Relaxed point defects in ZnGa2GeN4 (Pmn21)

Each is one defect in a periodic cell, named by the atoms that it adds and removes. Nearby atoms may have rearranged, and its site needn't be the most stable one. Unless it was free, the lattice is the bulk crystal's, which may come from another functional.

One N vacancy (Ga32Ge16N63Zn16, net moment 1 μB), relaxed in r2SCAN:
127
Lattice="-6.3953 0 10.3709 0 0 20.7418 12.7906 10.9594 -10.3709" pbc="T T T"
N 9.595 10.125 -4.633
N 8.097 7.312 -4.531
Ga 7.993 7.298 -2.585
Zn 9.593 10.06 -2.587
N 6.395 6.317 -2.032
N 7.899 9.13 -1.946
Zn 6.395 6.378 0.009
Ga 8 9.136 0.001
N 3.129 4.631 0.542
N 1.668 1.859 0.645
N 4.685 7.299 0.645
N 8.106 7.299 0.645
N 9.588 10.131 0.551
N 6.395 9.938 0.727
Ga 1.587 1.836 2.6
Zn 3.173 4.573 2.593
Ga 4.796 7.297 2.593
Ga 7.994 7.297 2.593
Ge 6.395 10.018 2.592
Zn 9.589 10.064 2.596
N 0 0.834 3.147
N 6.395 6.317 3.133
N 4.893 9.13 3.237
N 7.897 9.13 3.237
N 1.505 3.649 3.273
N 3.195 6.493 3.318
Zn 0 0.901 5.192
Ga 1.599 3.661 5.205
Ge 3.196 6.421 5.183
Zn 6.395 6.385 5.174
Ga 4.793 9.142 5.185
Ga 7.998 9.142 5.185
N 3.198 4.648 5.739
N 9.591 10.125 5.738
N -1.695 1.824 5.842
N 1.695 1.824 5.842
N 4.702 7.308 5.826
N 8.089 7.308 5.826
N 0 4.467 5.938
N 6.395 9.945 5.915
Ga -1.597 1.817 7.787
Ga 1.597 1.817 7.787
Ge 0 4.536 7.796
Zn 3.193 4.582 7.778
Ga 4.797 7.298 7.77
Ga 7.994 7.298 7.77
Ge 6.395 10.017 7.779
Zn 9.592 10.06 7.784
N 0 0.834 8.338
N 6.395 6.301 8.316
N -1.507 3.651 8.433
N 1.507 3.651 8.433
N 4.894 9.127 8.427
N 7.897 9.127 8.427
N -3.205 1.012 8.506
N 3.202 6.492 8.508
Zn 6.395 6.371 10.341
Zn 0 0.906 10.38
Ge -3.216 0.96 10.37
Ga -1.63 3.661 10.377
Ga 1.63 3.661 10.377
Ge 3.214 6.411 10.371
Ga 4.794 9.143 10.375
Ga 7.996 9.143 10.375
N 3.266 4.631 10.913
N 9.598 10.131 10.922
N -1.705 1.829 11.016
N 1.705 1.829 11.016
N 4.729 7.286 11.021
N 8.062 7.286 11.021
N 0 4.462 11.091
N 6.395 9.949 11.099
Ga -1.6 1.82 12.963
Ga 1.6 1.82 12.963
Ge 0 4.537 12.956
Zn 3.222 4.573 12.964
Ga 4.811 7.299 12.982
Ga 7.98 7.299 12.982
Ge 6.395 10.02 12.964
Zn 9.597 10.064 12.967
N 0 0.84 13.507
N -1.509 3.656 13.594
N 1.509 3.656 13.594
N 6.395 6.345 13.573
N 4.889 9.139 13.607
N 7.902 9.139 13.607
N -3.205 1.014 13.685
N 3.2 6.493 13.689
Ge -3.204 0.942 15.549
Zn 0 0.896 15.549
Ga -1.61 3.662 15.542
Ga 1.61 3.662 15.542
Ge 3.199 6.421 15.554
Zn 6.395 6.38 15.594
Ga 4.79 9.141 15.557
Ga 8 9.141 15.557
N 3.197 4.648 16.11
N -1.695 1.824 16.183
N 1.695 1.824 16.183
N 0 4.472 16.246
N 4.693 7.312 16.211
N 6.395 9.944 16.282
Ga -1.594 1.807 18.127
Ga 1.594 1.807 18.127
Ge 0 4.528 18.103
Zn 3.202 4.582 18.149
Ge 6.395 10.012 18.146
Ga 4.798 7.298 18.156
N 0 0.831 18.694
N -1.507 3.646 18.733
N 1.507 3.646 18.733
N 4.892 9.13 18.796
N -3.191 1.012 18.877
N 3.193 6.492 18.879
Zn 0 0.891 20.741
Ge -3.18 0.96 20.741
Ga -1.477 3.689 20.691
Ga 1.477 3.689 20.691
Ge 3.181 6.411 20.741
Ga 4.79 9.136 20.742
N -1.668 1.859 21.387
Ga -1.587 1.836 23.342
Ge 0 4.558 23.308
N -1.505 3.649 24.015
N -3.19 1.014 24.056
Ge -3.192 0.942 25.92
Ga -1.599 3.661 25.946
